Relaxed point defects in SnCNSF (Pnma)

Each is one defect in a periodic cell, named by the atoms that it adds and removes. Nearby atoms may have rearranged, and its site needn't be the most stable one. Unless it was free, the lattice is the bulk crystal's, which may come from another functional.

C in place of one S atom (C17F16N16S15Sn16, charge -1, atomic moments summing to 0.6 μB), relaxed in r2SCAN+rVV10:
80
Lattice="7.599 -8.5847 0 7.599 8.5847 0 0 0 11.9052" pbc="T T T"
F 8.199 -5.363 0.289
F 8.206 -1.067 0.279
F 8.208 3.215 0.275
F 8.199 7.511 0.287
N 5.212 -5.366 0.446
N 12.809 -1.055 0.445
N 5.206 -1.073 0.514
N 5.206 3.238 0.514
Sn 8.632 -3.221 1.182
C 11.93 -1.041 1.235
Sn 0.98 1.07 1.236
Sn 8.626 1.068 1.21
C 11.931 3.194 1.235
Sn 8.632 5.357 1.177
C 4.296 -1.06 1.267
C 4.296 3.212 1.266
S 3.1 -1.044 2.348
S 3.1 3.181 2.345
S 10.778 -1.028 2.357
S 10.778 3.167 2.355
S 6.994 -5.231 3.449
S 6.989 7.384 3.441
S 7.017 -1.046 3.536
S 7.018 3.202 3.535
C 8.081 -5.331 4.625
C 8.074 7.477 4.621
C 8.179 -1.066 4.653
C 8.182 3.209 4.65
Sn 4.701 -3.024 4.832
Sn 4.852 1.075 4.79
Sn 4.7 5.169 4.827
Sn 12.619 1.071 4.998
N 9.062 -1.082 5.436
N 9.066 3.214 5.432
N 8.903 -5.42 5.472
N 1.294 -1.024 5.47
F 4.421 -1.023 5.614
F 4.43 3.17 5.622
F 12.115 -1.067 5.725
F 12.124 3.209 5.745
F 3.193 -3.275 6.325
F 10.795 -3.169 6.326
F 10.826 1.071 6.268
F 3.266 1.072 6.365
N 6.194 -3.082 6.456
N 6.257 1.075 6.456
N 6.19 5.248 6.454
N 13.745 1.056 6.885
C 7.067 -3.149 7.245
Sn 10.456 -1.12 7.155
Sn 10.453 3.262 7.158
C 7.063 5.303 7.242
C 7.285 -7.519 7.312
C 7.117 1.07 7.265
Sn 9.882 -5.748 7.402
Sn 2.275 -0.687 7.392
C 8.491 -7.511 7.86
S 8.225 -3.23 8.364
S 8.25 1.064 8.404
S 8.222 5.372 8.362
S 4.322 1.069 9.419
S 4.47 -3.195 9.483
S 12.069 -3.237 9.485
S 12.05 1.078 9.512
Sn 6.587 -5.381 10.648
C 3.295 -3.207 10.582
C 10.897 -3.234 10.587
Sn 14.183 -1.041 10.646
C 3.238 1.068 10.614
C 10.889 1.07 10.63
Sn 6.575 -1.067 10.684
Sn 6.575 3.226 10.685
N 9.991 5.382 11.345
N 9.999 -3.246 11.355
N 9.99 1.061 11.397
F 7.015 -7.51 11.532
F 6.999 -3.219 11.549
N 2.424 1.069 11.465
F 6.997 5.367 11.548
F 6.953 1.074 11.589

Sn in place of one F atom (C16F15N16S16Sn17, charge +1), loosely relaxed in r2SCAN+rVV10:
80
Lattice="7.599 -8.5847 0 7.599 8.5847 0 0 0 11.9052" pbc="T T T"
F 8.239 -5.392 0.288
N 5.042 -1.296 0.265
N 5.056 3.437 0.272
F 8.241 7.535 0.287
F 8.08 -1.081 0.39
F 8.087 3.223 0.387
N 5.216 -5.307 0.523
N 12.812 -1.113 0.526
Sn 8.624 -3.215 1.14
Sn 8.629 5.345 1.134
C 4.312 -1.148 1.175
Sn 0.974 1.064 1.201
Sn 8.518 1.067 1.23
C 4.314 3.294 1.174
C 11.905 -1.091 1.283
C 11.909 3.235 1.28
S 10.715 -1.068 2.369
S 10.721 3.191 2.368
S 3.356 -0.925 2.47
S 3.345 3.073 2.46
Sn 5.44 1.076 3.035
S 6.935 -5.374 3.614
S 6.976 -1.348 3.635
S 6.98 3.502 3.632
S 6.937 7.529 3.612
C 8.106 -5.366 4.717
C 8.107 7.503 4.715
Sn 4.744 -3.275 4.817
Sn 12.343 -3.171 4.819
C 8.084 -1.114 4.791
Sn 12.399 1.072 4.802
C 8.087 3.252 4.786
N 9 -5.364 5.493
N 1.401 -1.097 5.492
N 8.928 -0.961 5.597
N 8.93 3.08 5.59
F 11.94 -1.051 5.697
Sn 4.217 1.071 5.677
F 11.941 3.191 5.695
F 4.442 -1.227 5.809
F 4.445 3.366 5.804
F 3.095 -3.278 6.364
F 10.691 -3.165 6.363
F 10.795 1.069 6.412
N 6.189 -3.352 6.484
N 13.776 1.078 6.515
N 6.185 5.503 6.485
N 6.12 1.076 6.666
C 7.086 -7.513 7.267
Sn 10.241 -5.201 7.308
C 7.068 -3.313 7.267
Sn 2.636 -1.25 7.312
Sn 10.364 -1.016 7.291
Sn 10.365 3.153 7.284
C 7.065 5.457 7.266
C 7.048 1.07 7.394
S 8.281 -7.519 8.35
S 8.226 -3.263 8.392
S 8.28 1.062 8.431
S 8.224 5.398 8.391
S 4.472 -3.211 9.453
S 12.07 -3.226 9.46
S 4.451 1.076 9.537
S 11.995 1.075 9.595
C 3.287 -3.273 10.545
C 10.887 -3.177 10.554
Sn 6.573 -1.085 10.604
Sn 6.578 3.22 10.601
Sn 6.558 -5.379 10.693
Sn 14.158 -1.062 10.697
C 3.288 1.071 10.654
C 10.799 1.067 10.675
N 9.985 -3.134 11.314
N 9.979 5.257 11.299
N 2.399 1.066 11.431
N 9.884 1.061 11.421
F 7.035 -3.236 11.514
F 7.031 5.379 11.52
F 6.957 -7.511 11.621
F 6.912 1.073 11.581

Sn in place of one F atom (C16F15N16S16Sn17, charge +3), loosely relaxed in r2SCAN+rVV10:
80
Lattice="7.599 -8.5847 0 7.599 8.5847 0 0 0 11.9052" pbc="T T T"
F 8.248 -5.367 0.301
F 8.247 -1.091 0.319
F 8.245 3.217 0.318
F 8.25 7.498 0.295
N 5.225 -5.372 0.443
N 12.817 -1.07 0.447
N 5.226 -1.092 0.516
N 5.225 3.225 0.534
Sn 8.598 -3.234 1.221
C 11.928 -1.109 1.222
Sn 1.076 1.065 1.201
Sn 8.694 1.063 1.231
C 11.935 3.243 1.22
Sn 8.608 5.368 1.214
C 4.341 -1.065 1.296
C 4.339 3.203 1.314
S 10.771 -1.164 2.345
S 10.777 3.297 2.341
S 3.183 -1.027 2.42
S 3.18 3.175 2.437
S 6.803 -5.288 3.432
S 6.796 7.454 3.39
S 6.784 -0.878 3.629
S 6.842 3.11 3.571
C 7.948 -5.639 4.485
Sn 12.264 1.128 4.536
C 7.933 7.759 4.468
C 7.974 -0.972 4.728
Sn 5.143 1.244 4.727
C 8.006 3.154 4.706
Sn 4.853 5.461 4.742
Sn 4.843 -3.174 4.826
N 8.828 -5.892 5.249
N 1.208 -0.602 5.246
N 8.862 -1.069 5.494
F 11.867 -1.055 5.466
N 8.876 3.211 5.493
F 11.853 3.216 5.475
F 4.565 3.327 6.024
F 10.612 1.076 6.057
F 4.557 -1.276 6.182
Sn 2.279 1.034 6.173
F 10.735 -3.18 6.296
F 3.088 -3.285 6.356
N 13.53 1.106 6.396
N 6.264 -3.52 6.507
N 6.394 1.133 6.465
N 6.246 5.673 6.467
C 6.841 -7.498 7.139
Sn 10.338 -0.919 7.134
Sn 10.351 3.065 7.155
C 7.123 5.481 7.235
C 7.162 -3.363 7.257
C 7.234 1.101 7.294
Sn 10.634 -4.868 7.589
Sn 3.011 -1.598 7.673
S 8.092 -7.524 8.178
S 8.316 -3.136 8.371
S 8.245 5.212 8.369
S 8.346 1.059 8.453
S 4.344 1.067 9.336
S 4.415 -3.212 9.381
S 12 -3.25 9.375
S 12.057 1.066 9.487
C 3.253 1.066 10.535
C 10.873 -3.276 10.562
C 3.273 -3.196 10.554
C 10.918 1.059 10.628
Sn 6.647 -5.401 10.684
Sn 14.238 -1.06 10.684
Sn 6.632 -1.045 10.738
Sn 6.622 3.171 10.746
N 10.061 -3.264 11.408
N 2.45 1.063 11.398
N 10.046 1.052 11.424
N 10.041 5.378 11.38
F 7.068 -7.52 11.5
F 7.025 -3.223 11.546
F 7.015 1.061 11.618
F 7.013 5.351 11.562

Sn in place of one F atom (C16F15N16S16Sn17, charge -1), loosely relaxed in r2SCAN+rVV10:
80
Lattice="7.599 -8.5847 0 7.599 8.5847 0 0 0 11.9052" pbc="T T T"
F 8.217 -5.396 0.292
F 8.211 -1.092 0.265
F 8.251 3.183 0.319
F 8.204 7.487 0.407
N 5.192 -5.364 0.507
N 5.257 -1.11 0.456
N 5.282 3.178 0.465
N 12.818 -1.113 0.631
Sn 8.67 -3.248 1.137
C 4.369 -1.107 1.235
Sn 8.561 1.037 1.224
C 4.371 3.2 1.215
Sn 8.678 5.304 1.219
Sn 1.049 1.053 1.275
C 11.908 3.143 1.287
C 11.905 -1.073 1.38
S 3.184 3.204 2.302
S 3.208 -1.065 2.351
S 10.752 3.06 2.408
S 10.706 -1.036 2.455
S 6.961 -5.178 3.469
S 7.142 -1.357 3.546
S 6.942 3.371 3.538
S 6.984 7.268 3.623
Sn 4.923 0.816 4.415
C 8.079 -4.658 4.499
C 8.117 3.315 4.635
Sn 4.739 -3.302 4.725
C 8.26 -1.232 4.694
C 8.115 7.407 4.745
Sn 12.484 1.027 4.921
Sn 2.076 1.224 4.924
Sn 4.712 5.238 4.874
N 8.931 -4.333 5.259
N 9.011 3.253 5.407
F 4.521 -1.19 5.458
N 9.117 -1.125 5.501
F 4.069 3.191 5.543
N 1.363 -1.09 5.587
F 12.046 3.156 5.681
F 12.106 -1.024 5.826
F 3.188 -3.308 6.25
F 10.783 1.062 6.267
N 5.942 1.014 6.421
N 6.091 -3.229 6.467
N 6.225 5.094 6.458
F 10.981 -3.12 6.597
N 13.788 1.076 6.699
Sn 9.996 -5.342 7.083
Sn 2.981 -0.612 7.134
C 6.87 1.051 7.156
Sn 10.327 3.319 7.167
C 6.953 -3.195 7.27
Sn 10.399 -1.022 7.26
C 7.085 5.223 7.258
C 7.058 -7.599 7.494
S 8.088 1.101 8.211
S 8.106 -3.183 8.395
S 8.233 5.381 8.373
S 8.198 -7.7 8.629
S 4.468 -3.242 9.505
S 12.151 -3.242 9.544
S 4.392 1.283 9.493
S 12.045 1.08 9.565
C 3.3 -3.244 10.612
C 10.917 -3.249 10.573
Sn 6.604 -1.103 10.636
C 3.269 1.128 10.641
Sn 6.557 -5.419 10.705
C 10.878 1.05 10.675
Sn 6.638 3.219 10.65
Sn 14.158 -1.103 10.791
N 9.961 -3.254 11.27
N 10 5.342 11.38
N 2.419 0.998 11.451
N 9.995 1.027 11.456
F 7.022 1.058 11.508
F 7.002 -3.242 11.552
F 7.03 5.334 11.65
F 6.963 -7.536 11.664

Sn in place of one F atom (C16F15N16S16Sn17, charge -3), loosely relaxed in r2SCAN+rVV10:
80
Lattice="7.599 -8.5847 0 7.599 8.5847 0 0 0 11.9052" pbc="T T T"
F 8.16 -0.98 0.124
F 8.153 3.121 0.142
F 8.269 -5.232 0.167
F 8.272 7.376 0.178
N 5.241 -5.33 0.467
N 12.834 -1.085 0.463
N 5.236 -1.288 0.571
N 5.236 3.397 0.614
N 2.871 1.059 0.699
Sn 8.573 -3.183 1.035
Sn 8.597 5.325 1.047
Sn 8.487 1.058 1.145
C 11.966 -1.001 1.261
C 11.973 3.149 1.265
C 4.361 -1.446 1.35
C 4.341 3.566 1.368
Sn 1.074 1.076 2.197
S 10.832 -0.911 2.398
S 10.841 3.035 2.401
S 10.777 -4.832 2.456
S 3.221 -1.629 2.464
S 7.059 -5.123 3.17
S 7.059 7.262 3.191
S 7.069 -1.174 3.543
S 7.095 3.336 3.55
C 7.962 -4.56 4.382
C 7.991 6.703 4.384
Sn 4.678 1.096 4.498
C 8.268 -1.072 4.599
C 8.298 3.228 4.601
Sn 4.97 -3.191 4.837
Sn 4.946 5.349 4.814
Sn 1.833 1.079 4.975
Sn 12.81 1.078 5.061
N 8.672 -4.234 5.271
N 9.187 -0.974 5.338
N 9.222 3.122 5.332
N 8.72 6.38 5.259
F 4.349 -1.191 5.369
F 4.371 3.337 5.39
F 12.3 -0.998 5.805
F 12.35 3.135 5.878
F 10.915 -3.034 6.24
F 10.947 1.079 6.206
F 3.342 -3.414 6.257
N 5.696 1.075 6.503
N 6.144 -2.85 6.685
N 6.133 5.088 6.658
Sn 10.058 -5.371 6.762
Sn 2.479 -1.053 6.763
N 13.78 1.031 7.042
Sn 10.449 -1.052 7.122
Sn 10.451 3.199 7.146
C 6.678 1.072 7.166
C 7.071 -2.913 7.417
C 7.055 5.105 7.397
C 7.166 -7.535 7.701
S 7.984 1.069 8.118
S 8.283 -3.016 8.462
S 8.262 5.156 8.451
S 8.454 -7.513 8.661
S 4.443 -3.238 9.369
S 12.039 -3.198 9.372
S 11.936 1.074 9.481
S 3.948 1.046 10.016
C 3.297 -3.306 10.488
C 10.905 -3.143 10.502
Sn 6.4 -1.051 10.63
C 10.783 1.072 10.598
Sn 6.654 -5.472 10.684
Sn 14.258 -0.959 10.685
Sn 6.393 3.197 10.657
N 10.027 -3.107 11.292
N 10.007 5.23 11.264
F 6.976 -3.14 11.41
N 9.904 1.067 11.384
F 6.97 5.278 11.442
F 6.863 -7.51 11.476
C 3.301 1.056 11.504
F 6.77 1.069 11.639

Sn in place of one F atom (C16F15N16S16Sn17, charge +2, atomic moments summing to 0.6 μB), loosely relaxed in r2SCAN+rVV10:
80
Lattice="7.599 -8.5847 0 7.599 8.5847 0 0 0 11.9052" pbc="T T T"
F 8.23 -5.392 0.264
N 5.053 -1.251 0.292
N 5.059 3.397 0.299
F 8.234 7.534 0.266
F 8.105 -1.081 0.379
F 8.108 3.216 0.385
N 5.207 -5.328 0.523
N 12.804 -1.095 0.524
Sn 8.614 -3.224 1.128
Sn 8.625 5.354 1.132
C 4.312 -1.123 1.196
Sn 0.955 1.068 1.177
Sn 8.572 1.063 1.215
C 4.312 3.269 1.199
C 11.898 -1.073 1.281
C 11.9 3.215 1.28
S 10.708 -1.051 2.371
S 10.712 3.17 2.371
S 3.353 -0.902 2.488
S 3.349 3.043 2.488
Sn 5.462 1.079 3.109
S 6.933 -5.344 3.616
S 6.964 -1.342 3.625
S 6.967 3.499 3.623
S 6.933 7.494 3.614
C 8.09 -5.331 4.735
Sn 12.46 1.073 4.738
C 8.09 7.466 4.732
Sn 4.737 -3.254 4.807
Sn 12.333 -3.185 4.808
C 8.086 -1.086 4.77
C 8.09 3.226 4.765
N 8.979 -5.329 5.518
N 1.381 -1.135 5.514
N 8.928 -0.929 5.576
N 8.932 3.051 5.568
F 11.945 -1.075 5.666
F 11.946 3.215 5.665
Sn 4.253 1.071 5.756
F 4.43 -1.189 5.853
F 4.433 3.329 5.858
F 3.069 -3.281 6.375
F 10.666 -3.163 6.377
F 10.822 1.07 6.369
N 6.192 -3.339 6.481
N 13.774 1.08 6.491
N 6.19 5.489 6.484
N 6.189 1.075 6.64
C 7.084 -7.512 7.245
C 7.072 -3.297 7.26
Sn 10.396 -0.971 7.269
Sn 10.397 3.108 7.266
C 7.074 5.44 7.26
Sn 10.152 -5.067 7.374
Sn 2.555 -1.379 7.37
C 7.101 1.071 7.393
S 8.276 -7.52 8.331
S 8.225 -3.224 8.397
S 8.311 1.068 8.446
S 8.229 5.356 8.395
S 12.061 -3.251 9.447
S 4.457 -3.184 9.441
S 4.451 1.079 9.513
S 12.008 1.077 9.577
C 3.282 -3.259 10.543
C 10.884 -3.194 10.55
Sn 6.577 -1.073 10.62
C 3.283 1.072 10.628
Sn 6.58 3.223 10.622
Sn 6.541 -5.375 10.683
Sn 14.144 -1.064 10.688
C 10.827 1.066 10.669
N 9.981 -3.145 11.308
N 9.976 5.261 11.298
N 2.404 1.065 11.415
N 9.918 1.058 11.424
F 7.016 -3.226 11.508
F 7.015 5.366 11.525
F 6.945 -7.514 11.594
F 6.903 1.071 11.606

Sn in place of one F atom (C16F15N16S16Sn17, charge -2, atomic moments summing to 0.6 μB), loosely relaxed in r2SCAN+rVV10:
80
Lattice="7.599 -8.5847 0 7.599 8.5847 0 0 0 11.9052" pbc="T T T"
F 8.236 -5.278 0.152
F 8.17 -1.017 0.16
N 2.837 0.995 0.343
F 8.15 3.155 0.273
F 8.222 7.431 0.284
N 5.211 -5.32 0.471
N 5.246 -1.254 0.515
N 12.817 -1.073 0.536
N 5.2 3.321 0.563
Sn 8.576 -3.231 1.028
Sn 8.587 5.366 1.128
Sn 8.494 1.041 1.166
C 11.924 3.188 1.25
C 4.388 -1.376 1.317
C 11.911 -1.037 1.294
C 4.29 3.423 1.308
Sn 1.218 1.079 1.969
S 10.705 -5.038 2.394
S 10.719 -1.008 2.375
S 10.758 3.109 2.358
S 3.265 -1.504 2.46
S 7.027 -5.288 3.287
S 6.983 7.425 3.392
S 7.131 -1.382 3.526
S 7.054 3.44 3.547
C 7.982 -4.703 4.445
Sn 5.03 0.926 4.557
C 7.995 7.062 4.587
C 8.241 -1.199 4.67
C 8.213 3.342 4.653
Sn 4.929 -3.282 4.833
Sn 4.846 5.311 4.789
Sn 2.174 1.146 4.852
Sn 12.483 1.065 4.883
N 8.724 -4.325 5.287
N 9.101 3.243 5.427
N 8.775 6.828 5.448
F 4.596 -1.196 5.48
N 9.09 -1.039 5.476
F 4.39 3.295 5.493
F 12.103 -0.996 5.705
F 12.156 3.152 5.806
F 3.279 -3.287 6.27
F 10.799 1.09 6.267
F 10.913 -3.11 6.351
N 6.201 5.233 6.52
N 5.898 1.037 6.595
N 6.128 -3.137 6.681
N 13.773 1.009 6.677
Sn 10.078 -5.347 6.844
Sn 2.725 -0.965 6.887
Sn 10.431 -1.071 7.2
Sn 10.382 3.271 7.207
C 6.862 1.065 7.285
C 7.08 5.26 7.309
C 7.089 -7.586 7.425
C 7.056 -3.106 7.411
S 8.14 1.101 8.267
S 8.246 5.303 8.416
S 8.313 -7.591 8.472
S 8.278 -3.089 8.458
S 12.075 -3.264 9.407
S 4.395 -3.187 9.421
S 11.93 1.087 9.48
S 4.09 1.109 9.752
C 3.252 -3.251 10.548
C 10.916 -3.201 10.516
Sn 6.473 -1.064 10.604
C 10.789 1.084 10.613
Sn 6.614 -5.494 10.665
Sn 14.233 -0.949 10.749
Sn 6.494 3.214 10.67
C 3.338 1.047 11.18
N 10.024 -3.15 11.289
N 9.965 5.28 11.328
F 6.975 -3.169 11.409
N 9.921 1.084 11.412
F 6.852 -7.501 11.5
F 6.966 5.302 11.526
F 6.83 1.068 11.607

Sn in place of one F atom (C16F15N16S16Sn17, charge -4, atomic moments summing to 0.6 μB), relaxed in r2SCAN+rVV10:
80
Lattice="7.599 -8.5847 0 7.599 8.5847 0 0 0 11.9052" pbc="T T T"
F 8.226 -5.255 0.099
F 8.276 7.377 0.103
F 8.117 -0.991 0.212
N 5.136 -5.339 0.295
F 8.109 3.137 0.276
N 5.197 -1.267 0.531
N 12.868 -1.109 0.522
N 2.861 1.15 0.507
N 5.193 3.449 0.558
Sn 8.505 -3.285 1.097
C 11.924 3.137 1.146
Sn 8.58 5.37 1.054
Sn 8.481 1.07 1.194
C 4.313 -1.396 1.308
C 11.984 -1.027 1.303
C 4.312 3.574 1.336
Sn 8.59 -7.402 2.291
S 10.845 3.026 2.331
S 10.749 -4.897 2.441
S 3.191 -1.573 2.433
S 10.833 -0.938 2.421
S 7.171 -5.3 3.153
S 7.028 7.248 3.332
S 7.03 -1.222 3.493
S 7.197 3.307 3.614
C 8.095 6.716 4.418
Sn 4.705 1.085 4.48
C 8.22 -1.082 4.56
C 8.444 3.258 4.616
C 7.459 -4.473 4.717
Sn 4.927 5.277 4.741
Sn 5.336 -3.328 4.811
Sn 1.879 1.122 5.011
Sn 12.836 1.068 5.065
N 8.925 6.407 5.204
F 4.384 -1.131 5.264
N 9.124 -0.937 5.308
N 9.402 3.197 5.308
F 4.486 3.298 5.468
N 8.347 -4.533 5.563
F 12.186 -1.062 5.65
F 4.865 -5.494 6.017
F 10.76 -3.116 6.035
F 10.971 1.056 6.224
F 3.484 -3.399 6.393
N 5.755 1.013 6.467
N 6.093 5.277 6.631
Sn 2.721 -1.078 6.714
Sn 9.943 -5.298 6.811
N 6.193 -2.578 6.757
N 13.786 0.785 7.045
Sn 10.446 -1.071 7.054
C 6.733 1.034 7.134
Sn 10.538 3.282 7.175
C 7.037 5.274 7.344
C 7.113 -2.729 7.489
C 7.164 -7.72 7.715
S 8.037 1.07 8.087
S 8.269 5.29 8.372
S 8.307 -2.895 8.557
S 8.451 -7.62 8.667
S 12 -3.278 9.396
S 4.427 -3.166 9.409
S 11.86 1.011 9.481
S 4.082 1.16 9.88
C 3.282 -3.314 10.521
Sn 6.63 -5.492 10.597
C 10.888 -3.198 10.555
C 10.699 1.059 10.588
Sn 6.427 -1.043 10.654
Sn 14.227 -0.959 10.678
Sn 6.416 3.189 10.664
C 3.351 1.148 11.34
N 9.99 5.148 11.288
F 6.804 -7.503 11.437
F 6.942 -3.167 11.426
N 10.041 -3.127 11.375
N 9.806 1.089 11.36
F 6.975 5.293 11.429
F 6.76 1.092 11.699

Sn in place of one N atom (C16F16N15S16Sn17, charge +1, atomic moments summing to 1.2 μB), relaxed in r2SCAN+rVV10:
80
Lattice="7.599 -8.5847 0 7.599 8.5847 0 0 0 11.9052" pbc="T T T"
F 6.761 -7.517 0.056
F 8.299 3.248 0.165
F 8.299 -5.512 0.285
F 8.225 -1.067 0.28
N 12.567 -1.176 0.502
N 5.267 3.233 0.487
N 5.233 -5.25 0.629
F 7.856 7.431 0.697
N 5.404 -1.217 0.762
Sn 8.589 -3.085 1.166
Sn 8.572 1.052 1.155
C 4.363 3.215 1.248
Sn 8.558 5.336 1.225
C 11.725 -1.095 1.323
C 11.904 3.247 1.356
Sn 8.414 -7.361 1.492
C 4.442 -1.199 1.452
S 3.15 -1.152 2.414
S 3.188 3.22 2.354
S 10.692 3.152 2.41
S 10.597 -1.014 2.471
S 6.991 -5.499 3.406
S 6.979 -1.089 3.545
S 6.942 3.312 3.478
S 6.992 7.592 3.556
C 8.143 -5.457 4.545
C 8.091 3.261 4.608
Sn 4.819 -3.247 4.742
C 8.097 -1.093 4.704
Sn 4.859 1.096 4.654
Sn 4.801 5.394 4.706
C 8.134 7.567 4.692
Sn 12.351 1.04 4.78
N 9.001 -5.408 5.349
N 8.967 3.214 5.397
N 8.957 -1.1 5.512
N 1.407 -1.045 5.484
F 4.4 3.243 5.521
F 4.417 -1.1 5.551
F 11.97 -1.06 5.653
F 11.978 3.197 5.653
F 3.187 -3.209 6.246
F 10.77 -3.221 6.222
F 3.263 1.066 6.233
N 6.253 1.107 6.345
F 10.718 1.064 6.279
N 6.174 5.381 6.429
N 6.165 -3.246 6.477
N 13.74 1.039 6.503
Sn 10.386 -5.335 7.083
Sn 2.857 -1.061 7.101
Sn 10.298 3.178 7.132
C 7.071 -7.479 7.226
C 7.067 -3.27 7.241
Sn 10.329 -1.099 7.207
C 7.078 1.056 7.186
C 7.057 5.414 7.212
S 8.308 -7.38 8.259
S 8.243 -3.297 8.339
S 8.221 5.452 8.327
S 8.174 0.999 8.368
S 12.101 -3.156 9.522
S 12.047 1.02 9.501
S 4.367 1.64 9.486
S 4.323 -3.517 9.588
C 4.251 0.217 10.255
C 10.917 -3.181 10.624
C 3.235 -2.993 10.609
C 10.883 1.023 10.616
Sn 6.594 3.28 10.622
Sn 6.356 -0.96 10.672
Sn 6.574 -5.381 10.797
Sn 14.037 -1.044 10.824
Sn 2.27 -0.193 10.972
N 2.391 -2.505 11.324
N 10.023 -3.193 11.392
N 10.007 1.023 11.406
F 7.053 -3.332 11.527
F 6.958 1.055 11.455
F 6.972 5.362 11.588

Sn in place of one N atom (C16F16N15S16Sn17, charge +3), loosely relaxed in r2SCAN+rVV10:
80
Lattice="7.599 -8.5847 0 7.599 8.5847 0 0 0 11.9052" pbc="T T T"
F 8.29 3.225 0.119
F 8.311 -5.401 0.3
F 8.23 -1.067 0.315
F 8.224 7.467 0.359
N 5.263 -1.167 0.498
N 12.593 -1.052 0.535
N 5.346 -5.379 0.608
N 5.361 3.293 0.739
Sn 1.057 0.994 1.212
Sn 8.54 1.047 1.244
Sn 8.641 5.278 1.181
Sn 8.576 -3.309 1.325
C 4.354 -1.126 1.25
C 11.723 -1.076 1.341
C 11.985 3.205 1.299
C 4.39 3.287 1.416
S 3.15 -1.072 2.323
S 10.73 3.208 2.314
S 3.126 3.263 2.416
S 10.613 -1.099 2.489
S 7.092 -5.501 3.51
S 6.926 -1.03 3.479
S 7.063 3.321 3.509
S 7.174 7.53 3.531
C 8.059 -1.041 4.624
Sn 12.428 1.067 4.635
C 8.216 -5.441 4.667
Sn 4.887 -3.224 4.712
Sn 4.943 1.18 4.707
C 8.199 3.331 4.656
Sn 4.859 5.45 4.718
C 8.291 7.551 4.693
N 8.929 -1.053 5.422
N 9.07 -5.389 5.478
N 1.532 -1.014 5.523
F 11.962 -1.043 5.501
F 12.047 3.229 5.53
N 9.057 3.339 5.465
F 4.542 -1.027 5.633
F 4.49 3.289 5.608
F 10.771 1.109 6.141
F 10.811 -3.206 6.217
F 3.328 -3.131 6.343
F 3.346 1.093 6.335
N 6.29 -3.255 6.405
N 13.722 1 6.433
N 6.317 1.175 6.409
N 6.177 5.568 6.556
Sn 10.479 -5.262 7.113
Sn 3.021 -0.995 7.075
Sn 10.321 -1.013 7.083
Sn 10.481 3.165 7.1
C 7.024 -7.502 7.187
C 7.164 -3.245 7.198
C 7.178 1.16 7.215
C 7.062 5.436 7.32
S 8.22 -7.354 8.266
S 8.321 -3.231 8.325
S 8.321 1.142 8.355
S 8.247 5.184 8.406
S 12.002 -2.979 9.549
S 4.539 -3.475 9.559
S 12.092 0.927 9.569
Sn 1.229 -1.102 10.064
S 3.524 1.488 10.276
C 3.294 -3.213 10.502
Sn 13.574 -1.062 10.636
C 10.885 -3.117 10.724
Sn 6.679 -1.133 10.724
C 10.885 0.962 10.665
Sn 6.665 -5.414 10.758
Sn 6.533 3.228 10.778
C 2.397 0.772 11.056
N 9.895 5.668 11.113
N 9.988 0.99 11.42
F 7.091 -3.229 11.541
N 10.061 -3.234 11.55
F 6.969 5.346 11.533
F 7.018 -7.575 11.586
F 6.925 1.071 11.599

Sn in place of one N atom (C16F16N15S16Sn17, charge -1), loosely relaxed in r2SCAN+rVV10:
80
Lattice="7.599 -8.5847 0 7.599 8.5847 0 0 0 11.9052" pbc="T T T"
F 8.257 -1.067 0.195
F 8.244 -5.429 0.268
N 5.126 3.263 0.253
N 12.616 -1.056 0.507
F 8.071 3.177 0.543
N 5.189 -5.342 0.552
F 7.941 7.433 0.724
N 5.32 -1.006 0.915
Sn 8.514 -3.072 1.019
Sn 8.473 0.891 1.139
C 4.321 3.217 1.113
C 11.779 -1.068 1.336
Sn 1.054 1.155 1.322
C 11.899 3.184 1.328
Sn 8.527 5.253 1.423
C 4.361 -1.082 1.611
S 3.243 3.18 2.314
S 10.732 3.118 2.437
S 10.658 -1.087 2.493
S 3.075 -1.149 2.574
S 6.942 -5.346 3.559
S 6.979 -1.143 3.579
S 6.885 3.168 3.586
S 6.949 7.544 3.649
C 8.17 -5.398 4.603
Sn 4.847 -3.259 4.731
C 8.125 -1.155 4.709
Sn 4.855 1.04 4.704
Sn 12.384 1.033 4.694
C 8.077 3.202 4.67
Sn 4.809 5.329 4.757
C 8.118 7.523 4.757
N 9.113 -5.447 5.314
N 8.984 3.23 5.424
N 9.008 -1.162 5.492
N 1.419 -1.084 5.519
F 4.475 -1.077 5.639
F 11.988 -1.099 5.609
F 11.966 3.194 5.563
F 4.466 3.191 5.691
N 6.449 1.009 6.223
F 10.762 1.048 6.212
F 10.813 -3.25 6.281
F 3.218 -3.212 6.258
F 3.252 1.059 6.285
N 6.225 5.382 6.445
N 6.17 -3.274 6.472
N 13.681 1.065 6.456
C 7.28 1.019 7.06
Sn 10.381 3.158 7.125
C 7.014 -7.521 7.18
Sn 10.367 -5.414 7.165
Sn 2.855 -1.087 7.178
Sn 10.386 -1.129 7.193
C 7.128 5.419 7.206
C 7.041 -3.199 7.27
S 8.241 -7.517 8.226
S 8.356 1.038 8.259
S 8.313 5.458 8.296
S 8.17 -3.1 8.409
S 4.968 1.792 8.92
S 12.139 -3.159 9.486
S 11.987 0.998 9.549
S 4.243 -3.441 9.626
C 3.908 1.216 10.01
C 10.919 -3.186 10.543
Sn 5.66 -0.6 10.585
C 10.804 1.075 10.639
Sn 6.558 -5.348 10.733
Sn 6.723 3.346 10.656
C 3.106 -3.429 10.763
Sn 14.188 -1.061 10.896
Sn 2.499 0.099 10.875
N 9.992 -3.198 11.272
N 9.905 1.149 11.402
F 6.951 -3.314 11.48
F 6.848 1.112 11.483
N 9.843 5.2 11.571
F 6.907 -7.551 11.753
F 6.904 5.363 11.807
